Relaxed surfaces of TiVTc4 (P4/mmm)

Miller indices refer to the conventional cell with roughly a = 3.0 Å, c = 9.2 Å. A slab's termination, or an adsorbate's site, needn't be the most stable one. Unless it was free, the lattice is the bulk crystal's, which may come from another functional.

A (110) slab (20 Tc, 5 Ti and 5 V atoms), relaxed in PBEsol:
30
Lattice="4.2771 0 0 0 9.1575 0 0 0 23.2542" pbc="T T F"
Ti 2.139 0 7.234
Tc 0 1.579 7.444
V 0 4.579 7.37
Tc 0 7.579 7.444
Tc 2.139 3.132 7.525
Tc 2.139 6.025 7.525
Ti 0 0 9.433
Tc 2.139 1.518 9.489
Tc 0 3.12 9.516
V 2.139 4.579 9.474
Tc 0 6.037 9.516
Tc 2.139 7.639 9.489
Ti 2.139 0 11.627
Tc 0 1.523 11.627
Tc 2.139 3.108 11.627
V 0 4.579 11.627
Tc 2.139 6.05 11.627
Tc 0 7.635 11.627
Tc 0 3.12 13.738
Tc 0 6.037 13.738
Ti 0 0 13.821
Tc 2.139 1.518 13.765
V 2.139 4.579 13.78
Tc 2.139 7.639 13.765
Tc 2.139 3.132 15.729
Tc 2.139 6.025 15.729
Tc 0 1.579 15.811
Tc 0 7.579 15.811
V 0 4.579 15.884
Ti 2.139 0 16.02

A (103) slab (20 Tc, 5 Ti and 5 V atoms), relaxed in PBEsol:
30
Lattice="3.0244 0 0 0 12.8911 0 0 0 23.3891" pbc="T T F"
Ti 0 8.607 7.26
V 1.512 2.17 7.413
Tc 0 4.211 7.503
Tc 1.512 6.429 7.477
Tc 1.512 10.753 7.535
Tc 0 0.068 7.583
V 1.512 0.049 9.514
Tc 0 2.158 9.518
Ti 0 6.519 9.492
Tc 1.512 8.674 9.5
Tc 1.512 4.336 9.573
Tc 0 10.828 9.63
Tc 0 0.038 11.679
Tc 1.512 2.194 11.706
Ti 0 4.377 11.695
Tc 1.512 6.559 11.683
Tc 0 8.715 11.71
V 1.512 10.822 11.695
Tc 1.512 4.417 13.816
Tc 0 10.817 13.759
Tc 1.512 0.079 13.889
Ti 0 2.234 13.898
Tc 0 6.595 13.871
V 1.512 8.704 13.875
Tc 0 8.685 15.806
Tc 1.512 2.325 15.912
Tc 0 4.542 15.886
Tc 1.512 10.891 15.854
V 1.512 6.584 15.976
Ti 0 0.146 16.129

A (001) slab (8 Tc, 2 Ti and 2 V atoms), relaxed in PBEsol with the first 6 atoms held:
12
Lattice="3.0244 0 0 0 3.0244 0 0 0 31.4704" pbc="T T F"
V 1.512 1.512 11.929
Tc 0 0 13.387
Tc 1.512 1.512 14.963
Ti 0 0 16.507
Tc 1.512 1.512 18.052
Tc 0 0 19.628
Ti 0 0 7.458
Tc 1.512 1.512 8.847
Tc 0 0 10.513
V 1.512 1.512 21.057
Tc 0 0 22.585
Tc 1.512 1.512 23.936

A (102) slab (40 Tc, 10 Ti and 10 V atoms), relaxed in PBEsol:
60
Lattice="3.0244 0 0 0 21.9497 0 0 0 27.3178" pbc="T T F"
Ti 0 21.875 7.47
Tc 1.512 19.796 7.901
Tc 1.512 8.718 7.956
Tc 0 6.67 8.315
Tc 0 17.63 8.352
V 1.512 4.616 8.556
V 1.512 15.598 8.615
Tc 0 2.651 9.116
Tc 0 13.591 9.195
Tc 1.512 0.448 9.397
Tc 1.512 11.419 9.427
Ti 0 9.354 9.802
Ti 0 20.269 9.884
Tc 1.512 7.176 10.317
Tc 1.512 18.144 10.359
Tc 0 5.035 10.659
Tc 0 16.004 10.71
V 1.512 2.934 11.054
V 1.512 13.933 11.097
Tc 0 0.9 11.623
Tc 0 11.905 11.569
Tc 1.512 9.776 11.97
Tc 1.512 20.73 12.015
Ti 0 7.656 12.378
Ti 0 18.607 12.436
Tc 1.512 5.507 12.783
Tc 1.512 16.475 12.843
Tc 0 3.381 13.18
Tc 0 14.333 13.224
V 1.512 1.32 13.659
V 1.512 12.295 13.659
Tc 0 10.257 14.094
Tc 0 21.21 14.138
Tc 1.512 8.115 14.475
Tc 1.512 19.083 14.535
Ti 0 5.983 14.882
Ti 0 16.934 14.94
Tc 1.512 3.86 15.303
Tc 1.512 14.814 15.348
Tc 0 1.741 15.695
Tc 0 12.685 15.749
V 1.512 10.657 16.221
V 1.512 21.656 16.264
Tc 0 8.586 16.607
Tc 0 19.555 16.659
Tc 1.512 6.446 16.959
Tc 1.512 17.414 17.001
Ti 0 4.321 17.434
Ti 0 15.236 17.516
Tc 1.512 2.193 17.921
Tc 1.512 13.171 17.89
Tc 0 10.999 18.122
Tc 0 21.939 18.201
V 1.512 8.992 18.703
V 1.512 19.974 18.762
Tc 0 6.96 18.966
Tc 0 17.92 19.003
Tc 1.512 4.794 19.417
Tc 1.512 15.872 19.361
Ti 0 2.715 19.848

A (101) slab (20 Tc, 5 Ti and 5 V atoms), relaxed in PBEsol with the first 10 atoms held:
30
Lattice="3.0244 0 0 0 9.644 0 0 0 28.1076" pbc="T T F"
Tc 1.512 0.044 12.142
Tc 0 4.784 12.115
V 1.512 2.925 13.094
Ti 0 7.747 13.094
Tc 1.512 5.806 14.045
Tc 0 1.066 14.072
Tc 0 3.836 14.987
Tc 1.512 8.739 15.014
V 1.512 1.977 15.965
Ti 0 6.799 15.965
Ti 0 0.046 7.447
V 1.512 4.807 7.587
Tc 1.512 7.798 8.326
Tc 0 3.044 8.38
Tc 1.512 1.01 9.223
Tc 0 5.808 9.206
V 1.512 3.845 10.22
Ti 0 8.699 10.193
Tc 0 1.996 11.225
Tc 1.512 6.742 11.191
Tc 0 0.112 16.925
Tc 1.512 4.853 16.922
Tc 0 2.899 17.842
Tc 1.512 7.804 17.885
V 1.512 1.016 18.872
Ti 0 5.82 18.868
Tc 1.512 3.942 19.786
Tc 0 8.787 19.774
Tc 0 1.892 20.434
Tc 1.512 6.812 20.532

A (111) slab (40 Tc, 10 Ti and 10 V atoms), relaxed in PBEsol:
60
Lattice="4.2771 0 0 0 18.8077 0 0 0 25.1126" pbc="T T F"
Ti 0 0.073 7.445
Tc 0 11.276 7.806
Tc 2.139 1.603 7.86
Tc 0 3.078 8.253
Tc 2.139 12.435 8.3
V 2.139 4.472 8.407
V 0 13.974 8.477
Tc 0 5.843 8.895
Tc 2.139 15.262 8.904
Tc 0 16.836 9.093
Tc 2.139 7.34 9.155
Ti 0 8.926 9.245
Ti 2.139 18.234 9.296
Tc 2.139 10.352 9.709
Tc 0 1.003 9.782
Tc 2.139 2.529 10.183
Tc 0 11.933 10.166
V 0 4 10.473
V 2.139 13.415 10.491
Tc 2.139 5.37 10.841
Tc 0 14.775 10.874
Tc 0 6.938 11.176
Tc 2.139 16.337 11.209
Ti 2.139 8.409 11.449
Ti 0 17.806 11.489
Tc 2.139 0.491 11.839
Tc 0 9.892 11.778
Tc 0 2.041 12.223
Tc 2.139 11.433 12.173
V 2.139 3.486 12.556
V 0 12.89 12.556
Tc 0 4.931 12.89
Tc 2.139 14.347 12.94
Tc 2.139 6.481 13.274
Tc 0 15.888 13.335
Ti 0 7.974 13.624
Ti 2.139 17.371 13.664
Tc 0 0.034 13.937
Tc 2.139 9.443 13.904
Tc 0 11.005 14.239
Tc 2.139 1.602 14.272
V 0 2.973 14.64
V 2.139 12.365 14.621
Tc 2.139 4.443 14.93
Tc 0 13.847 14.946
Tc 0 5.969 15.331
Tc 2.139 15.428 15.403
Ti 2.139 7.546 15.817
Ti 0 16.854 15.868
Tc 0 8.944 16.02
Tc 2.139 18.44 15.957
Tc 0 1.129 16.218
Tc 2.139 10.518 16.209
V 0 11.806 16.636
V 2.139 2.5 16.705
Tc 2.139 13.345 16.812
Tc 0 3.895 16.86
Tc 2.139 5.369 17.253
Tc 0 14.504 17.307
Ti 0 6.899 17.668

A (213) slab (36 Tc, 9 Ti and 9 V atoms), relaxed in PBEsol:
54
Lattice="6.7627 0 0 -1.3525 10.0162 0 0 0 24.6476" pbc="T T F"
Ti 1.399 1.009 7.39
Tc 3.308 2.817 7.571
Tc 5.365 4.525 7.559
V 0.669 6.104 7.557
Tc 2.597 7.699 7.626
Tc 4.693 9.268 7.588
Ti 5.419 1.632 8.474
V 4.705 6.604 8.508
Tc 0.685 3.32 8.569
Tc 2.687 5.05 8.641
Tc 2.032 10.008 8.633
Tc -0.002 8.262 8.654
Tc 0.692 0.541 9.811
Ti 2.724 2.203 9.83
Tc 0.014 5.612 9.835
V 2.081 7.24 9.849
Tc 4.762 3.874 9.859
Tc 4.093 8.839 9.912
Ti 0.019 2.757 11.037
V -0.655 7.774 11.048
Tc 4.764 1.065 11.069
Tc 2.041 4.447 11.093
Tc 4.092 6.153 11.056
Tc 1.367 9.38 11.126
Tc 2.029 1.605 12.311
Ti 4.058 3.288 12.324
Tc 6.086 4.97 12.337
Tc 1.343 6.671 12.309
V 3.381 8.296 12.324
Tc 5.42 9.92 12.339
Tc 5.396 7.212 13.522
Tc 4.024 0.422 13.591
Tc 6.074 2.128 13.555
Ti 1.334 3.818 13.611
Tc 3.352 5.511 13.579
V 0.655 8.817 13.599
Tc 2.67 7.752 14.736
Tc 1.338 0.964 14.812
Tc 3.353 2.701 14.788
Ti 5.391 4.372 14.817
Tc 0.66 6.034 14.836
V 4.681 9.352 14.799
Tc 5.428 1.525 16.007
Tc 4.731 6.584 16.014
Tc 0.002 8.329 15.993
Tc 0.668 3.255 16.078
V 2.058 9.987 16.14
Ti 2.697 4.943 16.173
Tc 4.166 8.892 17.022
V 0.684 0.471 17.091
Tc 2.75 2.05 17.089
Tc 4.808 3.758 17.076
Tc 2.07 7.323 17.06
Ti -0.046 5.566 17.258

A (116) slab (36 Tc, 9 Ti and 9 V atoms), relaxed in PBEsol:
54
Lattice="4.2771 0 0 0 15.764 0 0 0 24.7488" pbc="T T F"
Ti 0 8.766 7.4
Tc 0 6.111 7.536
V 0 0.806 7.558
Tc 0 3.45 7.594
Tc 0 11.443 7.681
Tc 0 14.078 7.652
Tc 2.139 1.704 8.602
Tc 2.139 4.372 8.563
Ti 2.139 7.049 8.555
V 2.139 14.924 8.58
Tc 2.139 9.709 8.663
Tc 2.139 12.322 8.684
Ti 0 5.361 9.847
Tc 0 7.993 9.842
Tc 0 0.057 9.855
Tc 0 2.704 9.896
V 0 13.246 9.878
Tc 0 10.605 9.99
Tc 2.139 0.947 11.123
Ti 2.139 3.608 11.097
Tc 2.139 6.264 11.107
V 2.139 11.497 11.109
Tc 2.139 14.074 11.079
Tc 2.139 8.883 11.176
Ti 0 1.838 12.374
Tc 0 4.495 12.364
Tc 0 7.142 12.387
V 0 9.72 12.374
Tc 0 12.298 12.361
Tc 0 14.945 12.385
Tc 2.139 2.73 13.626
V 2.139 7.944 13.64
Tc 2.139 10.557 13.573
Tc 2.139 13.176 13.642
Ti 2.139 0.069 13.652
Tc 2.139 5.367 13.67
Tc 0 8.836 14.759
Tc 0 0.973 14.853
Tc 0 3.62 14.894
V 0 6.195 14.871
Tc 0 11.448 14.907
Ti 0 14.079 14.901
Tc 2.139 1.972 16.147
Tc 2.139 7.118 16.065
Tc 2.139 9.732 16.086
V 2.139 4.517 16.169
Ti 2.139 12.391 16.194
Tc 2.139 15.068 16.185
Tc 0 5.363 17.097
Tc 0 7.998 17.068
Tc 0 0.227 17.155
V 0 2.871 17.191
Tc 0 13.329 17.213
Ti 0 10.674 17.349

A (203) slab (64 Tc, 16 Ti and 16 V atoms), relaxed in PBEsol:
96
Lattice="3.0244 0 0 0 40.8783 0 0 0 25.5565" pbc="T T F"
Tc 1.512 6.086 7.624
Tc 1.512 26.505 7.582
V 1.512 33.357 7.569
Ti 0 17.74 8.138
Ti 0 38.261 8.105
Tc 0 4.109 8.248
Tc 0 24.515 8.201
Tc 0 31.426 8.202
Tc 0 11.006 8.366
V 1.512 2.074 8.727
Tc 1.512 8.887 8.748
V 1.512 22.499 8.711
Tc 1.512 29.289 8.693
Tc 1.512 36.237 8.697
Tc 1.512 15.727 8.797
Tc 0 34.112 9.258
Ti 0 6.912 9.401
Tc 0 13.594 9.385
Ti 0 27.322 9.356
Tc 0 0.201 9.477
Tc 0 20.608 9.483
V 1.512 11.637 10.039
Tc 1.512 18.471 10.01
V 1.512 32.022 10.041
Tc 1.512 38.94 9.997
Tc 1.512 25.24 10.128
Tc 1.512 4.829 10.174
Ti 0 16.388 10.707
Tc 0 23.167 10.727
Tc 0 30.07 10.745
Ti 0 36.847 10.652
Tc 0 2.749 10.763
Tc 0 9.643 10.811
V 1.512 0.706 11.4
Tc 1.512 14.321 11.386
V 1.512 21.129 11.389
Tc 1.512 27.994 11.439
Tc 1.512 34.769 11.377
Tc 1.512 7.591 11.46
Tc 0 32.71 12.044
Tc 0 12.26 12.114
Ti 0 25.97 12.132
Tc 0 39.614 12.149
Ti 0 5.533 12.19
Tc 0 19.165 12.165
Tc 1.512 37.566 12.724
Tc 1.512 3.463 12.832
V 1.512 10.3 12.795
Tc 1.512 17.127 12.761
Tc 1.512 23.902 12.796
V 1.512 30.728 12.761
Tc 0 1.415 13.408
Ti 0 15.059 13.424
Tc 0 21.864 13.392
Tc 0 28.769 13.443
Ti 0 35.496 13.367
Tc 0 8.319 13.512
Tc 1.512 13.035 14.117
Tc 1.512 33.438 14.096
Tc 1.512 6.26 14.179
V 1.512 19.9 14.167
Tc 1.512 26.708 14.17
V 1.512 40.323 14.157
Tc 0 31.385 14.746
Tc 0 10.959 14.812
Tc 0 17.862 14.829
Ti 0 24.641 14.85
Tc 0 38.28 14.793
Ti 0 4.181 14.904
Tc 1.512 15.788 15.428
Tc 1.512 36.2 15.382
V 1.512 9.007 15.516
Tc 1.512 22.558 15.546
V 1.512 29.392 15.518
Tc 1.512 2.089 15.559
Tc 0 20.42 16.074
Tc 0 40.827 16.079
Ti 0 13.706 16.2
Tc 0 27.435 16.172
Ti 0 34.117 16.156
Tc 0 6.916 16.299
V 1.512 18.529 16.846
Tc 1.512 25.301 16.759
Tc 1.512 32.142 16.809
V 1.512 38.955 16.829
Tc 1.512 4.792 16.859
Tc 1.512 11.74 16.863
Tc 0 30.023 17.191
Tc 0 36.92 17.308
Tc 0 9.603 17.354
Tc 0 16.514 17.355
Ti 0 23.289 17.418
Ti 0 2.768 17.451
Tc 1.512 34.942 17.932
V 1.512 7.672 17.988
Tc 1.512 14.524 17.974
